Relaxed structures from a DFT study of the gas-phase oxidative addition Ir(C2H4)(acac) + H2 → IrH2(C2H4)(acac); acac: acetylacetonate

They can include metastable forms and fragments. Learned potentials proposed many of the starting structures.

A free molecule (7 C, 11 H, 1 Ir and 2 O atoms, singlet), relaxed in ωB97X-D3(BJ):
21
pbc="F F F"
Ir 1.503 0.632 -0.503
C 1.793 2.666 -0.83
H 0.963 3.266 -0.44
H 2.783 3.015 -0.504
C 1.661 1.986 -2.074
H 0.728 2.061 -2.646
H 2.549 1.816 -2.699
C 0.54 -3.016 1.59
H 1.2 -2.872 2.459
H 1.044 -3.719 0.909
H -0.413 -3.448 1.922
C 0.362 -1.695 0.887
O 1.441 -1.152 0.477
C -0.926 -1.155 0.728
H -1.76 -1.732 1.13
C -1.245 0.058 0.1
C -2.682 0.504 0.007
H -3.368 -0.213 0.477
H -2.79 1.485 0.494
H -2.955 0.629 -1.052
O -0.425 0.883 -0.436

A free molecule (7 C, 13 H, 1 Ir and 2 O atoms, singlet), relaxed in ωB97X-D3(BJ):
23
pbc="F F F"
Ir -0.973 1.217 0.139
C -0.163 3.162 0.122
H -0.668 3.86 0.796
H 0.92 3.082 0.27
C -0.714 2.867 -1.145
H -1.65 3.333 -1.463
H -0.051 2.562 -1.963
C -1.318 -2.955 1.265
H -0.656 -3.827 1.178
H -2.263 -3.156 0.738
H -1.566 -2.786 2.324
C -0.702 -1.699 0.702
O -1.447 -0.668 0.785
C 0.592 -1.754 0.152
H 1.091 -2.723 0.161
C 1.299 -0.678 -0.407
C 2.684 -0.907 -0.959
H 3.39 -0.243 -0.436
H 2.696 -0.621 -2.022
H 3.014 -1.948 -0.856
O 0.88 0.525 -0.505
H -1.914 1.83 1.214
H -2.479 1.527 -0.088
